Relaxed structures from a DFT study of an adlayer of CO on Al/Ir-terminated IrAl(110)

They can include metastable forms and reference structures, such as a clean host or a free molecule. Learned potentials proposed many of the starting structures, and made any amorphous part.

A slab (Al32C10Ir32O10), relaxed in rev-vdW-DF2 with the first 32 atoms held:
84
Lattice="10.4141 0 0 -3.4714 9.8185 0 0 0 22.5" pbc="T T F"
Ir 0.868 1.227 6
Al 3.471 1.227 6
Ir 6.075 1.227 6
Al 8.678 1.227 6
Al 0 3.682 6
Ir 2.603 3.682 6
Al 5.207 3.682 6
Ir 7.81 3.682 6
Ir -0.868 6.136 6
Al 1.736 6.136 6
Ir 4.339 6.136 6
Al 6.943 6.136 6
Al -1.736 8.591 6
Ir 0.868 8.591 6
Al 3.471 8.591 6
Ir 6.075 8.591 6
Al 0 0 8.126
Ir 2.603 0 8.126
Al 5.207 0 8.126
Ir 7.81 0 8.126
Ir -0.868 2.455 8.126
Al 1.736 2.455 8.126
Ir 4.339 2.455 8.126
Al 6.943 2.455 8.126
Al -1.736 4.909 8.126
Ir 0.868 4.909 8.126
Al 3.471 4.909 8.126
Ir 6.075 4.909 8.126
Ir -2.603 7.364 8.126
Al 0 7.364 8.126
Ir 2.603 7.364 8.126
Al 5.207 7.364 8.126
Al 3.465 1.232 10.226
Al 8.667 1.212 10.221
Al 0 3.682 10.215
Al 5.207 3.682 10.221
Al 6.949 6.132 10.226
Al 1.747 6.152 10.221
Al -1.736 8.591 10.221
Al 3.471 8.591 10.234
Ir 0.852 1.226 10.254
Ir 6.051 1.216 10.294
Ir 2.599 3.697 10.254
Ir 7.815 3.667 10.254
Ir -0.852 6.138 10.254
Ir 4.363 6.148 10.294
Ir 0.87 8.618 10.294
Ir 6.072 8.565 10.294
Al 6.928 2.424 12.335
Al 1.709 2.473 12.306
Al -1.709 4.891 12.306
Al 3.486 4.94 12.335
Al 0.024 7.387 12.335
Al 6.919 9.795 12.335
Ir 2.562 0.022 12.458
Ir 4.303 2.487 12.457
Ir 9.543 2.451 12.461
Ir 0.871 4.913 12.461
Ir 6.111 4.877 12.457
Ir -2.562 7.341 12.458
Ir 2.605 7.367 12.461
Ir 4.337 9.815 12.461
Al 5.183 0.018 12.587
Al 5.231 7.346 12.587
C 7.853 0.056 14.336
C 2.179 0.213 14.29
C -0.864 2.47 14.342
C 3.996 2.786 14.289
C 6.418 4.577 14.289
C 0.864 4.893 14.342
C -2.179 7.151 14.289
C 2.561 7.308 14.336
C 5.035 0.125 14.673
C 5.38 7.24 14.673
O 1.897 0.341 15.407
O 3.781 3.011 15.406
O 6.633 4.353 15.406
O -1.897 7.023 15.407
O 7.894 0.11 15.494
O -0.854 2.492 15.497
O 0.854 4.872 15.497
O 2.52 7.254 15.494
O 4.878 0.234 15.798
O 5.537 7.131 15.798

A slab (Al32C10Ir32O10), relaxed in rev-vdW-DF2 with the first 32 atoms held:
84
Lattice="10.4141 0 0 -3.4714 9.8185 0 0 0 22.5" pbc="T T F"
Ir 0.868 1.227 6
Al 3.471 1.227 6
Ir 6.075 1.227 6
Al 8.678 1.227 6
Al 0 3.682 6
Ir 2.603 3.682 6
Al 5.207 3.682 6
Ir 7.81 3.682 6
Ir -0.868 6.136 6
Al 1.736 6.136 6
Ir 4.339 6.136 6
Al 6.943 6.136 6
Al -1.736 8.591 6
Ir 0.868 8.591 6
Al 3.471 8.591 6
Ir 6.075 8.591 6
Al 0 0 8.126
Ir 2.603 0 8.126
Al 5.207 0 8.126
Ir 7.81 0 8.126
Ir -0.868 2.455 8.126
Al 1.736 2.455 8.126
Ir 4.339 2.455 8.126
Al 6.943 2.455 8.126
Al -1.736 4.909 8.126
Ir 0.868 4.909 8.126
Al 3.471 4.909 8.126
Ir 6.075 4.909 8.126
Ir -2.603 7.364 8.126
Al 0 7.364 8.126
Ir 2.603 7.364 8.126
Al 5.207 7.364 8.126
Al 3.461 1.211 10.221
Al 8.672 1.232 10.226
Al 0 3.682 10.221
Al 5.207 3.682 10.215
Al 1.742 6.132 10.226
Al 6.953 6.152 10.221
Al -1.736 8.591 10.234
Al 3.471 8.591 10.222
Ir 0.844 1.215 10.295
Ir 6.06 1.226 10.254
Ir 2.608 3.666 10.254
Ir 7.806 3.697 10.254
Ir -0.844 6.148 10.295
Ir 4.354 6.138 10.254
Ir 0.866 8.565 10.293
Ir 6.077 8.617 10.293
Al 1.722 2.42 12.335
Al 6.916 2.472 12.306
Al -1.722 4.943 12.335
Al 3.498 4.892 12.306
Al 5.228 7.387 12.335
Al 1.715 9.795 12.335
Ir 7.772 0.022 12.459
Ir 4.336 2.451 12.461
Ir 9.509 2.49 12.456
Ir 0.905 4.874 12.456
Ir 6.078 4.913 12.461
Ir 2.642 7.342 12.459
Ir -2.605 7.37 12.461
Ir -0.866 9.813 12.461
Al 10.392 0.021 12.587
Al 0.022 7.343 12.587
C 2.675 0.036 14.336
C 7.41 0.207 14.295
C 4.347 2.468 14.342
C 9.191 2.805 14.283
C 1.223 4.559 14.283
C 6.068 4.896 14.342
C 3.005 7.157 14.295
C 7.74 7.329 14.336
C 10.276 0.171 14.672
C 0.138 7.193 14.672
O 7.142 0.333 15.416
O 8.971 3.04 15.397
O 1.443 4.323 15.397
O 3.273 7.03 15.416
O 2.734 0.077 15.493
O 4.36 2.488 15.498
O 6.055 4.877 15.498
O 7.681 7.287 15.493
O 10.146 0.314 15.797
O 0.269 7.05 15.796

A slab (Al32C12Ir32O12), relaxed in rev-vdW-DF2 with the first 32 atoms held:
88
Lattice="10.4141 0 0 -3.4714 9.8185 0 0 0 22.5" pbc="T T F"
Ir 0.868 1.227 6
Al 3.471 1.227 6
Ir 6.075 1.227 6
Al 8.678 1.227 6
Al 0 3.682 6
Ir 2.603 3.682 6
Al 5.207 3.682 6
Ir 7.81 3.682 6
Ir -0.868 6.136 6
Al 1.736 6.136 6
Ir 4.339 6.136 6
Al 6.943 6.136 6
Al -1.736 8.591 6
Ir 0.868 8.591 6
Al 3.471 8.591 6
Ir 6.075 8.591 6
Al 0 0 8.126
Ir 2.603 0 8.126
Al 5.207 0 8.126
Ir 7.81 0 8.126
Ir -0.868 2.455 8.126
Al 1.736 2.455 8.126
Ir 4.339 2.455 8.126
Al 6.943 2.455 8.126
Al -1.736 4.909 8.126
Ir 0.868 4.909 8.126
Al 3.471 4.909 8.126
Ir 6.075 4.909 8.126
Ir -2.603 7.364 8.126
Al 0 7.364 8.126
Ir 2.603 7.364 8.126
Al 5.207 7.364 8.126
Ir 0.867 1.229 10.216
Al 3.486 1.218 10.22
Al 8.662 1.24 10.22
Al -0.017 3.694 10.22
Ir 2.602 3.683 10.216
Al 5.221 3.672 10.22
Al 1.719 6.149 10.22
Ir 4.338 6.138 10.216
Al 6.957 6.127 10.22
Al -1.721 8.582 10.22
Al 3.455 8.603 10.22
Ir 6.074 8.592 10.215
Ir 6.074 1.229 10.345
Ir 7.809 3.683 10.345
Ir -0.869 6.138 10.345
Ir 0.866 8.592 10.345
Al 10.411 0.003 12.264
Al 1.734 2.458 12.263
Al 3.469 4.912 12.264
Al 5.204 7.366 12.264
Ir 2.563 0.03 12.439
Ir -0.831 2.43 12.439
Ir 4.299 2.485 12.438
Ir 0.905 4.884 12.44
Ir 6.034 4.939 12.438
Ir 2.641 7.339 12.439
Ir 7.77 7.393 12.438
Ir 4.377 9.793 12.439
Al 5.206 0.002 12.562
Al 6.941 2.457 12.562
Al -1.737 4.912 12.562
Al -0.002 7.366 12.561
C 2.281 0.232 14.285
C -0.567 2.246 14.29
C 4.017 2.687 14.285
C 1.169 4.7 14.29
C 5.753 5.141 14.285
C 2.904 7.156 14.29
C 7.488 7.596 14.285
C 4.64 9.609 14.29
C 5.198 0.014 14.625
C 6.933 2.469 14.625
C 8.669 4.924 14.625
C -0.01 7.378 14.623
O 2.101 0.361 15.423
O -0.401 2.131 15.431
O 3.837 2.816 15.422
O 1.335 4.585 15.432
O 5.574 5.269 15.423
O 3.068 7.042 15.432
O 7.309 7.725 15.422
O 4.804 9.495 15.432
O 5.186 0.026 15.769
O 6.926 2.478 15.769
O 8.662 4.933 15.768
O -0.018 7.387 15.767

A slab (Al32C13Ir32O13), relaxed in rev-vdW-DF2 with the first 32 atoms held:
90
Lattice="10.4141 0 0 -3.4714 9.8185 0 0 0 22.5" pbc="T T F"
Ir 0.868 1.227 6
Al 3.471 1.227 6
Ir 6.075 1.227 6
Al 8.678 1.227 6
Al 0 3.682 6
Ir 2.603 3.682 6
Al 5.207 3.682 6
Ir 7.81 3.682 6
Ir -0.868 6.136 6
Al 1.736 6.136 6
Ir 4.339 6.136 6
Al 6.943 6.136 6
Al -1.736 8.591 6
Ir 0.868 8.591 6
Al 3.471 8.591 6
Ir 6.075 8.591 6
Al 0 0 8.126
Ir 2.603 0 8.126
Al 5.207 0 8.126
Ir 7.81 0 8.126
Ir -0.868 2.455 8.126
Al 1.736 2.455 8.126
Ir 4.339 2.455 8.126
Al 6.943 2.455 8.126
Al -1.736 4.909 8.126
Ir 0.868 4.909 8.126
Al 3.471 4.909 8.126
Ir 6.075 4.909 8.126
Ir -2.603 7.364 8.126
Al 0 7.364 8.126
Ir 2.603 7.364 8.126
Al 5.207 7.364 8.126
Ir 0.865 1.223 10.212
Al 3.484 1.22 10.214
Al 8.665 1.229 10.215
Al -0.011 3.691 10.214
Ir 2.608 3.689 10.214
Al 5.222 3.679 10.214
Al 1.728 6.15 10.214
Al 6.952 6.13 10.218
Ir 4.352 6.155 10.248
Al -1.73 8.579 10.215
Al 3.462 8.597 10.218
Ir 6.062 8.573 10.244
Ir 6.069 1.231 10.329
Ir 7.82 3.676 10.326
Ir -0.863 6.132 10.329
Ir 0.859 8.598 10.326
Al 1.737 2.458 12.249
Al 3.485 4.928 12.274
Al 6.935 9.807 12.263
Ir 2.564 0.036 12.426
Ir -0.821 2.429 12.426
Ir 4.296 2.488 12.426
Ir 0.913 4.88 12.426
Ir 6.057 4.914 12.416
Ir 2.614 7.349 12.416
Ir 7.787 7.386 12.419
Ir 4.368 9.804 12.419
Al 5.2 0.011 12.541
Al 6.945 2.449 12.534
Al -1.723 4.906 12.541
Al -0.006 7.364 12.534
Al 5.199 7.353 12.55
C 2.285 0.275 14.27
C -0.503 2.247 14.27
C 4.001 2.696 14.271
C 1.207 4.671 14.271
C 5.959 4.854 14.284
C 2.59 7.237 14.284
C 7.714 7.583 14.28
C 4.577 9.801 14.28
C 5.158 0.072 14.606
C 6.982 2.419 14.596
C -1.653 4.888 14.606
C -0.048 7.39 14.596
C 5.151 7.285 14.67
O 8.208 0.021 15.429
O 2.122 0.437 15.405
O -0.297 2.147 15.405
O 3.812 2.821 15.407
O 1.388 4.535 15.407
O 5.876 4.782 15.44
O 2.548 7.135 15.44
O -2.718 7.747 15.429
O 5.107 0.128 15.747
O 7.022 2.39 15.738
O -1.584 4.859 15.747
O -0.089 7.419 15.738
O 5.113 7.232 15.804

A slab (Al32C13Ir32O13), relaxed in rev-vdW-DF2 with the first 32 atoms held:
90
Lattice="10.4141 0 0 -3.4714 9.8185 0 0 0 22.5" pbc="T T F"
Ir 0.868 1.227 6
Al 3.471 1.227 6
Ir 6.075 1.227 6
Al 8.678 1.227 6
Al 0 3.682 6
Ir 2.603 3.682 6
Al 5.207 3.682 6
Ir 7.81 3.682 6
Ir -0.868 6.136 6
Al 1.736 6.136 6
Ir 4.339 6.136 6
Al 6.943 6.136 6
Al -1.736 8.591 6
Ir 0.868 8.591 6
Al 3.471 8.591 6
Ir 6.075 8.591 6
Al 0 0 8.126
Ir 2.603 0 8.126
Al 5.207 0 8.126
Ir 7.81 0 8.126
Ir -0.868 2.455 8.126
Al 1.736 2.455 8.126
Ir 4.339 2.455 8.126
Al 6.943 2.455 8.126
Al -1.736 4.909 8.126
Ir 0.868 4.909 8.126
Al 3.471 4.909 8.126
Ir 6.075 4.909 8.126
Ir -2.603 7.364 8.126
Al 0 7.364 8.126
Ir 2.603 7.364 8.126
Al 5.207 7.364 8.126
Ir 0.863 1.221 10.214
Al 3.483 1.218 10.214
Al 8.664 1.23 10.214
Al -0.012 3.689 10.214
Ir 2.607 3.686 10.212
Al 5.221 3.68 10.215
Al 1.73 6.149 10.215
Al 6.952 6.13 10.217
Ir 4.353 6.155 10.244
Al -1.728 8.578 10.214
Al 3.462 8.598 10.217
Ir 6.062 8.573 10.248
Ir 6.066 1.234 10.326
Ir 7.817 3.678 10.329
Ir -0.859 6.13 10.326
Ir 0.862 8.596 10.329
Al 1.735 2.453 12.249
Al 3.48 4.922 12.264
Al 6.93 9.801 12.273
Ir 2.559 0.031 12.426
Ir -0.824 2.423 12.426
Ir 4.293 2.481 12.426
Ir 0.908 4.874 12.426
Ir 6.047 4.923 12.418
Ir 2.626 7.342 12.418
Ir 7.799 7.38 12.416
Ir 4.359 9.813 12.416
Al 5.196 0.004 12.541
Al 6.941 2.46 12.534
Al -1.728 4.9 12.541
Al 0.005 7.364 12.534
Al 5.214 7.373 12.55
C 7.939 0.051 14.284
C 2.268 0.243 14.271
C -0.526 2.219 14.271
C 3.978 2.666 14.27
C 1.188 4.638 14.27
C 5.848 4.921 14.28
C 2.691 7.153 14.28
C -2.598 7.502 14.284
C 5.13 0.026 14.606
C 6.911 2.486 14.596
C -1.684 4.845 14.605
C 0.04 7.344 14.596
C 5.255 7.431 14.67
O 8.029 0.123 15.439
O 2.09 0.383 15.407
O -0.335 2.097 15.407
O 3.774 2.768 15.406
O 1.353 4.48 15.405
O 5.694 4.88 15.43
O 2.704 6.995 15.43
O -2.56 7.611 15.439
O 5.064 0.058 15.747
O 6.878 2.511 15.738
O -1.632 4.793 15.747
O 0.075 7.32 15.738
O 5.287 7.476 15.805

A slab (Al32C13Ir32O13), relaxed in rev-vdW-DF2 with the first 32 atoms held:
90
Lattice="10.4141 0 0 -3.4714 9.8185 0 0 0 22.5" pbc="T T F"
Ir 0.868 1.227 6
Al 3.471 1.227 6
Ir 6.075 1.227 6
Al 8.678 1.227 6
Al 0 3.682 6
Ir 2.603 3.682 6
Al 5.207 3.682 6
Ir 7.81 3.682 6
Ir -0.868 6.136 6
Al 1.736 6.136 6
Ir 4.339 6.136 6
Al 6.943 6.136 6
Al -1.736 8.591 6
Ir 0.868 8.591 6
Al 3.471 8.591 6
Ir 6.075 8.591 6
Al 0 0 8.126
Ir 2.603 0 8.126
Al 5.207 0 8.126
Ir 7.81 0 8.126
Ir -0.868 2.455 8.126
Al 1.736 2.455 8.126
Ir 4.339 2.455 8.126
Al 6.943 2.455 8.126
Al -1.736 4.909 8.126
Ir 0.868 4.909 8.126
Al 3.471 4.909 8.126
Ir 6.075 4.909 8.126
Ir -2.603 7.364 8.126
Al 0 7.364 8.126
Ir 2.603 7.364 8.126
Al 5.207 7.364 8.126
Al 3.467 1.223 10.203
Al 8.672 1.225 10.217
Al -0.002 3.676 10.203
Al 5.203 3.693 10.221
Al 1.749 6.136 10.22
Al 6.942 6.143 10.216
Al -1.735 8.584 10.217
Al 3.478 8.592 10.216
Ir 0.849 1.2 10.276
Ir 6.077 1.253 10.265
Ir 2.609 3.689 10.257
Ir 7.802 3.675 10.251
Ir -0.843 6.146 10.265
Ir 4.342 6.139 10.324
Ir 0.865 8.581 10.251
Ir 6.073 8.588 10.302
Al 5.223 0.03 12.289
Al 1.699 2.401 12.287
Al -1.71 4.933 12.289
Ir 7.828 0.029 12.418
Ir 4.273 2.455 12.412
Ir 9.5 2.484 12.418
Ir 0.893 4.846 12.412
Ir 6.137 4.896 12.424
Ir -2.582 7.39 12.417
Ir 2.571 7.416 12.424
Ir -0.824 9.783 12.418
Al 6.874 2.431 12.548
Al 3.51 4.961 12.529
Al 0.001 7.29 12.548
Al 5.209 7.367 12.515
Al 0.023 0.033 12.556
C 3.819 2.488 14.233
C 1.083 4.429 14.232
C 7.92 0.085 14.288
C 9.235 2.768 14.255
C 6.479 4.898 14.268
C -2.561 7.501 14.287
C 2.459 7.726 14.27
C -0.466 9.623 14.255
C 0.3 0.423 14.604
C 6.488 2.251 14.625
C 3.641 5.132 14.598
C -0.047 6.858 14.623
C 5.21 7.367 14.573
O 3.499 2.429 15.346
O 1.139 4.109 15.345
O 8.018 0.154 15.443
O 9.081 2.979 15.386
O 6.735 4.947 15.4
O -2.527 7.62 15.441
O 2.419 7.974 15.404
O -0.214 9.543 15.384
O 0.523 0.739 15.679
O 6.184 2.137 15.719
O 3.704 5.206 15.738
O -0.059 6.528 15.715
O 5.224 7.386 15.715

A slab (Al32C13Ir32O13), relaxed in rev-vdW-DF2 with the first 32 atoms held:
90
Lattice="10.4141 0 0 -3.4714 9.8185 0 0 0 22.5" pbc="T T F"
Ir 0.868 1.227 6
Al 3.471 1.227 6
Ir 6.075 1.227 6
Al 8.678 1.227 6
Al 0 3.682 6
Ir 2.603 3.682 6
Al 5.207 3.682 6
Ir 7.81 3.682 6
Ir -0.868 6.136 6
Al 1.736 6.136 6
Ir 4.339 6.136 6
Al 6.943 6.136 6
Al -1.736 8.591 6
Ir 0.868 8.591 6
Al 3.471 8.591 6
Ir 6.075 8.591 6
Al 0 0 8.126
Ir 2.603 0 8.126
Al 5.207 0 8.126
Ir 7.81 0 8.126
Ir -0.868 2.455 8.126
Al 1.736 2.455 8.126
Ir 4.339 2.455 8.126
Al 6.943 2.455 8.126
Al -1.736 4.909 8.126
Ir 0.868 4.909 8.126
Al 3.471 4.909 8.126
Ir 6.075 4.909 8.126
Ir -2.603 7.364 8.126
Al 0 7.364 8.126
Ir 2.603 7.364 8.126
Al 5.207 7.364 8.126
Al 3.46 1.223 10.204
Ir 6.066 1.22 10.219
Al 8.676 1.226 10.21
Al 0.007 3.692 10.214
Al 5.215 3.692 10.211
Ir 7.83 3.706 10.243
Al 1.742 6.13 10.219
Al 6.948 6.149 10.222
Al -1.747 8.592 10.219
Al 3.473 8.577 10.214
Ir 0.845 1.222 10.27
Ir 2.634 3.687 10.272
Ir -0.857 6.137 10.307
Ir 4.353 6.134 10.315
Ir 0.843 8.572 10.264
Ir 6.058 8.602 10.315
Al 6.942 2.459 12.245
Al 1.738 2.444 12.3
Al 1.697 9.787 12.288
Ir 2.598 0.041 12.428
Ir 7.73 0.018 12.424
Ir 4.369 2.433 12.413
Ir 9.514 2.451 12.41
Ir 0.897 4.858 12.424
Ir 6.131 4.885 12.423
Ir 2.579 7.344 12.415
Ir -2.596 7.4 12.413
Al 10.371 0.016 12.543
Al 3.516 4.896 12.536
Al -1.691 4.955 12.535
Al 0.003 7.36 12.547
Al 5.202 7.366 12.52
C 4.707 2.196 14.248
C 9.096 2.515 14.239
C 1.066 4.383 14.234
C 7.334 0.108 14.26
C 2.485 0.38 14.271
C 6.342 4.698 14.277
C 2.536 7.272 14.285
C -2.628 7.478 14.282
C 10.189 0.091 14.622
C 3.644 4.773 14.614
C -1.434 5.145 14.617
C 5.17 7.34 14.584
C 0.019 7.655 14.605
O 1.113 3.982 15.325
O 7.072 0.123 15.388
O 2.451 0.657 15.398
O 4.935 2.037 15.372
O 8.763 2.513 15.351
O 6.453 4.564 15.424
O 2.507 7.198 15.443
O -2.627 7.541 15.442
O 10.011 0.172 15.746
O 3.773 4.65 15.741
O -1.242 5.256 15.737
O 5.146 7.329 15.726
O 0.009 7.873 15.725

A slab (Al32C14Ir32O14), relaxed in rev-vdW-DF2 with the first 32 atoms held:
92
Lattice="10.4141 0 0 -3.4714 9.8185 0 0 0 22.5" pbc="T T F"
Ir 0.868 1.227 6
Al 3.471 1.227 6
Ir 6.075 1.227 6
Al 8.678 1.227 6
Al 0 3.682 6
Ir 2.603 3.682 6
Al 5.207 3.682 6
Ir 7.81 3.682 6
Ir -0.868 6.136 6
Al 1.736 6.136 6
Ir 4.339 6.136 6
Al 6.943 6.136 6
Al -1.736 8.591 6
Ir 0.868 8.591 6
Al 3.471 8.591 6
Ir 6.075 8.591 6
Al 0 0 8.126
Ir 2.603 0 8.126
Al 5.207 0 8.126
Ir 7.81 0 8.126
Ir -0.868 2.455 8.126
Al 1.736 2.455 8.126
Ir 4.339 2.455 8.126
Al 6.943 2.455 8.126
Al -1.736 4.909 8.126
Ir 0.868 4.909 8.126
Al 3.471 4.909 8.126
Ir 6.075 4.909 8.126
Ir -2.603 7.364 8.126
Al 0 7.364 8.126
Ir 2.603 7.364 8.126
Al 5.207 7.364 8.126
Al 3.461 1.229 10.209
Ir 6.075 1.228 10.211
Al 8.69 1.226 10.209
Al 0.01 3.681 10.213
Al 5.202 3.692 10.209
Ir 7.826 3.704 10.242
Al 1.739 6.128 10.213
Al 6.938 6.146 10.213
Al -1.745 8.591 10.213
Ir 0.852 8.569 10.24
Al 3.476 8.582 10.209
Ir 0.869 1.226 10.31
Ir 2.618 3.672 10.308
Ir -0.868 6.136 10.286
Ir 4.338 6.137 10.31
Ir 6.06 8.601 10.308
Al 6.953 2.47 12.258
Al 1.728 9.808 12.255
Ir 7.766 0.035 12.415
Ir 4.387 2.424 12.415
Ir 9.52 2.462 12.405
Ir 0.879 4.898 12.394
Ir 6.09 4.887 12.405
Ir 2.583 7.39 12.406
Ir 7.796 7.371 12.394
Ir -0.837 9.809 12.406
Al 10.405 0.01 12.524
Al 1.748 2.442 12.523
Al -1.725 4.924 12.509
Al 3.484 4.905 12.524
Al -0.015 7.343 12.51
Al 5.19 7.371 12.523
C 7.466 0.261 14.257
C 4.699 2.218 14.258
C 9.334 2.481 14.27
C 6.17 4.718 14.27
C 0.926 4.849 14.263
C 7.734 7.399 14.263
C 2.475 7.597 14.266
C -0.605 9.775 14.265
C 10.389 0.059 14.593
C 1.805 2.387 14.591
C 3.535 4.906 14.593
C -1.687 4.978 14.586
C -0.074 7.26 14.589
C 5.12 7.408 14.591
O 7.282 0.403 15.392
O 4.894 2.092 15.392
O 9.197 2.448 15.421
O 6.185 4.579 15.421
O 0.946 4.818 15.424
O 7.698 7.407 15.424
O 2.445 7.768 15.413
O -0.436 9.805 15.413
O 10.364 0.099 15.734
O 1.869 2.338 15.729
O 3.58 4.897 15.734
O -1.667 5.007 15.724
O -0.108 7.213 15.727
O 5.052 7.453 15.729

A slab (Al32C14Ir32O14), relaxed in rev-vdW-DF2 with the first 32 atoms held:
92
Lattice="10.4141 0 0 -3.4714 9.8185 0 0 0 22.5" pbc="T T F"
Ir 0.868 1.227 6
Al 3.471 1.227 6
Ir 6.075 1.227 6
Al 8.678 1.227 6
Al 0 3.682 6
Ir 2.603 3.682 6
Al 5.207 3.682 6
Ir 7.81 3.682 6
Ir -0.868 6.136 6
Al 1.736 6.136 6
Ir 4.339 6.136 6
Al 6.943 6.136 6
Al -1.736 8.591 6
Ir 0.868 8.591 6
Al 3.471 8.591 6
Ir 6.075 8.591 6
Al 0 0 8.126
Ir 2.603 0 8.126
Al 5.207 0 8.126
Ir 7.81 0 8.126
Ir -0.868 2.455 8.126
Al 1.736 2.455 8.126
Ir 4.339 2.455 8.126
Al 6.943 2.455 8.126
Al -1.736 4.909 8.126
Ir 0.868 4.909 8.126
Al 3.471 4.909 8.126
Ir 6.075 4.909 8.126
Ir -2.603 7.364 8.126
Al 0 7.364 8.126
Ir 2.603 7.364 8.126
Al 5.207 7.364 8.126
Al 3.462 1.228 10.213
Ir 6.059 1.206 10.24
Al 8.683 1.218 10.209
Al 0.011 3.68 10.209
Al 5.197 3.684 10.209
Ir 7.811 3.683 10.211
Al 1.745 6.135 10.213
Al 6.937 6.147 10.209
Ir -0.852 6.159 10.242
Al -1.74 8.6 10.213
Al 3.474 8.583 10.213
Ir 0.853 1.237 10.308
Ir 2.605 3.681 10.31
Ir 4.353 6.126 10.308
Ir 0.867 8.591 10.287
Ir 6.073 8.592 10.31
Al 6.935 2.445 12.254
Al -1.724 4.925 12.259
Ir 2.588 0.006 12.395
Ir 7.79 0.027 12.406
Ir 4.371 2.444 12.406
Ir 9.502 2.49 12.415
Ir 0.842 4.916 12.405
Ir 6.123 4.88 12.415
Ir -2.589 7.342 12.405
Ir 2.615 7.352 12.395
Al 10.397 0.008 12.524
Al 1.728 2.464 12.525
Al 3.484 4.896 12.524
Al 0.01 7.378 12.51
Al 5.219 7.36 12.525
Al 1.72 9.797 12.512
C 2.522 0.03 14.263
C 7.677 0.237 14.265
C 4.606 2.411 14.265
C 9.203 2.717 14.258
C 6.437 4.676 14.258
C 0.661 4.932 14.27
C -2.512 7.178 14.271
C 2.66 7.302 14.263
C 10.323 0.049 14.591
C 1.716 2.511 14.594
C 3.546 4.842 14.592
C 0.046 7.426 14.587
C 5.268 7.365 14.594
C 1.656 9.711 14.591
O 2.483 0.033 15.424
O 7.646 0.408 15.412
O 4.779 2.441 15.412
O 9.019 2.86 15.392
O 6.633 4.552 15.393
O 0.528 4.898 15.422
O 7.915 7.043 15.422
O 2.678 7.269 15.424
O 10.252 0.095 15.73
O 1.695 2.549 15.735
O 3.613 4.793 15.73
O 5.311 7.359 15.735
O 0.065 7.452 15.725
O 1.62 9.663 15.729

A slab (Al32C14Ir32O14), relaxed in rev-vdW-DF2 with the first 32 atoms held:
92
Lattice="10.4141 0 0 -3.4714 9.8185 0 0 0 22.5" pbc="T T F"
Ir 0.868 1.227 6
Al 3.471 1.227 6
Ir 6.075 1.227 6
Al 8.678 1.227 6
Al 0 3.682 6
Ir 2.603 3.682 6
Al 5.207 3.682 6
Ir 7.81 3.682 6
Ir -0.868 6.136 6
Al 1.736 6.136 6
Ir 4.339 6.136 6
Al 6.943 6.136 6
Al -1.736 8.591 6
Ir 0.868 8.591 6
Al 3.471 8.591 6
Ir 6.075 8.591 6
Al 0 0 8.126
Ir 2.603 0 8.126
Al 5.207 0 8.126
Ir 7.81 0 8.126
Ir -0.868 2.455 8.126
Al 1.736 2.455 8.126
Ir 4.339 2.455 8.126
Al 6.943 2.455 8.126
Al -1.736 4.909 8.126
Ir 0.868 4.909 8.126
Al 3.471 4.909 8.126
Ir 6.075 4.909 8.126
Ir -2.603 7.364 8.126
Al 0 7.364 8.126
Ir 2.603 7.364 8.126
Al 5.207 7.364 8.126
Ir 0.859 1.219 10.248
Al 3.471 1.227 10.196
Ir 6.084 1.236 10.248
Al 8.678 1.227 10.219
Al -0.001 3.692 10.206
Al 5.222 3.683 10.214
Al 1.736 6.136 10.207
Al 6.943 6.137 10.218
Al -1.751 8.591 10.214
Al 3.473 8.581 10.206
Ir 2.63 3.7 10.261
Ir 7.82 3.678 10.304
Ir -0.874 6.137 10.285
Ir 4.345 6.136 10.285
Ir 0.841 8.574 10.261
Ir 6.065 8.595 10.304
Al 1.774 2.497 12.276
Al 1.698 9.776 12.276
Ir 2.57 0.053 12.403
Ir 4.373 2.402 12.403
Ir -0.789 2.469 12.403
Ir 0.873 4.946 12.396
Ir 6.046 4.894 12.408
Ir 2.599 7.327 12.396
Ir -2.575 7.38 12.408
Ir 4.261 9.804 12.403
Al 7.006 2.473 12.521
Al 3.468 4.859 12.542
Al 8.672 4.913 12.51
Al 0.003 7.414 12.542
Al 5.214 7.36 12.51
Al 6.88 9.8 12.521
C 2.322 0.415 14.229
C 4.62 2.04 14.229
C -0.341 2.528 14.224
C 3.813 9.745 14.224
C 5.949 4.804 14.272
C 0.787 5.11 14.26
C 2.684 7.163 14.26
C -2.478 7.469 14.272
C 7.31 2.483 14.595
C 3.285 4.401 14.595
C 8.609 4.905 14.582
C 5.276 7.368 14.582
C 0.187 7.872 14.595
C 6.575 9.79 14.595
O -0.024 2.644 15.335
O 3.496 9.629 15.335
O 2.216 0.687 15.351
O 4.727 1.768 15.351
O 5.855 4.703 15.427
O 0.758 5.245 15.411
O 2.713 7.029 15.411
O -2.383 7.57 15.427
O 9.807 0.034 15.711
O 7.549 2.42 15.711
O 3.14 4.039 15.667
O 8.565 4.926 15.722
O 5.321 7.347 15.722
O 0.331 8.235 15.667
